Relaxed surfaces of LaCdBiO (P4/nmm)

Miller indices refer to the conventional cell with roughly a = 4.4 Å, c = 10.0 Å. A slab's termination, or an adsorbate's site, needn't be the most stable one. Unless it was free, the lattice is the bulk crystal's, which may come from another functional.

A (102) slab (8 Bi, 8 Cd, 8 La and 8 O atoms), relaxed in r2SCAN:
32
Lattice="4.3833 0 0 0 13.2881 0 0 0 27.1692" pbc="T T F"
Bi 3.287 2.96 7.735
Cd 3.287 5.927 7.926
O 3.287 12.357 8.225
Bi 1.096 7.509 8.844
La 1.096 13.188 8.791
La 3.287 10.204 9.028
Cd 1.096 4.31 9.158
O 1.096 11.034 9.675
Cd 3.287 3.009 10.766
O 3.287 9.683 11.331
Bi 3.287 0.101 11.481
La 3.287 7.388 12.029
La 1.096 10.486 12.083
Bi 1.096 4.555 12.193
Cd 1.096 1.684 12.744
O 1.096 8.22 12.81
Cd 3.287 0.036 14.425
O 3.287 6.789 14.359
Bi 3.287 10.454 14.976
La 3.287 4.523 15.086
La 1.096 7.621 15.14
Bi 1.096 1.62 15.689
O 1.096 5.326 15.838
Cd 1.096 12 16.403
O 3.287 3.975 17.495
Cd 3.287 10.699 18.011
La 1.096 4.805 18.141
Bi 3.287 7.5 18.325
La 3.287 1.821 18.378
O 1.096 2.652 18.945
Cd 1.096 9.082 19.243
Bi 1.096 12.049 19.434

A (103) slab (8 Bi, 8 Cd, 8 La and 8 O atoms), relaxed in r2SCAN with the first 12 atoms held:
32
Lattice="4.3833 0 0 0 16.5118 0 0 0 26.5215" pbc="T T F"
La 1.096 12.806 11.337
Bi 3.287 15.696 11.519
Cd 3.287 2.147 11.796
O 1.096 10.403 11.796
Cd 1.096 0.401 13.122
O 3.287 8.657 13.122
Bi 1.096 3.364 13.4
La 3.287 6.255 13.582
La 1.096 9.315 13.988
Bi 3.287 12.205 14.169
O 1.096 6.912 14.447
Cd 3.287 15.168 14.447
O 3.287 15.618 8.138
La 3.287 13.408 8.378
Bi 3.287 2.776 8.737
La 1.096 16.349 8.926
O 1.096 13.869 9.101
Cd 3.287 5.649 9.28
O 3.287 12.087 10.337
Cd 1.096 3.866 10.432
Bi 1.096 7.057 10.427
La 3.287 9.697 11.042
O 3.287 5.187 15.714
Cd 1.096 13.383 15.991
La 3.287 2.911 16.129
Bi 1.096 16.353 16.063
La 1.096 5.91 16.562
O 1.096 3.618 16.851
Bi 3.287 8.493 17.023
Cd 3.287 11.624 17.189
Cd 1.096 9.84 18.286
Bi 1.096 12.656 18.884

A (001) slab (8 Bi, 8 Cd, 8 La and 8 O atoms), relaxed in r2SCAN with the first 16 atoms held:
32
Lattice="6.199 0 0 0 6.199 0 0 0 35.6119" pbc="T T F"
Bi 1.55 0 13.78
Bi 4.649 3.099 13.78
Cd 0 1.55 15.793
Cd 3.099 1.55 15.793
Cd 0 4.649 15.793
Cd 3.099 4.649 15.793
Bi 4.649 0 17.806
Bi 1.55 3.099 17.806
La 1.55 0 19.699
La 4.649 3.099 19.699
O 0 1.55 20.786
O 3.099 1.55 20.786
O 0 4.649 20.786
O 3.099 4.649 20.786
La 4.649 0 21.873
La 1.55 3.099 21.873
Bi 4.649 0 7.926
La 1.55 0 9.602
La 4.649 3.099 9.602
O 0.054 1.604 10.729
O 3.045 1.604 10.729
O 0.054 4.595 10.729
O 3.045 4.595 10.729
La 4.649 0 11.622
La 1.55 3.099 11.849
Bi 1.55 0 23.83
Bi 4.649 3.099 23.83
Cd 3.157 1.492 25.948
Cd 6.142 1.492 25.948
Cd 3.157 4.707 25.948
Cd 6.142 4.707 25.948
Bi 1.55 3.099 27.86

A (101) slab (6 Bi, 6 Cd, 6 La and 6 O atoms), relaxed in r2SCAN:
24
Lattice="4.3833 0 0 0 10.9056 0 0 0 27.2925" pbc="T T F"
Bi 3.287 1.155 7.496
Cd 1.096 2.732 8.316
O 3.287 8.647 9.065
La 1.096 9.648 9.343
Cd 3.287 2.18 10.296
La 3.287 6.852 10.417
O 1.096 7.796 10.834
Bi 1.096 4.184 11.011
Bi 3.287 10.563 11.978
Cd 1.096 1.615 12.508
O 3.287 7.006 12.786
La 1.096 8.01 13.255
La 3.287 4.992 14.037
O 1.096 5.997 14.507
Cd 3.287 0.482 14.784
Bi 1.096 2.44 15.315
Bi 3.287 8.818 16.281
O 3.287 5.206 16.458
La 1.096 6.15 16.875
Cd 1.096 10.822 16.997
La 3.287 3.354 17.949
O 1.096 4.355 18.227
Cd 3.287 10.27 18.976
Bi 1.096 0.941 19.796
